Relaxed crystal structures

LaAu (Fm-3m), relaxed in PBE:
{"group": "Fm-3m", "cell": {"a": 6.252}, "sites": [["La", "4a", 0, 0, 0], ["Au", "4b", 0.5, 0.5, 0.5]]}

LaPd (Fm-3m), relaxed in PBE:
{"group": "Fm-3m", "cell": {"a": 6.052}, "sites": [["La", "4a", 0, 0, 0], ["Pd", "4b", 0.5, 0.5, 0.5]]}
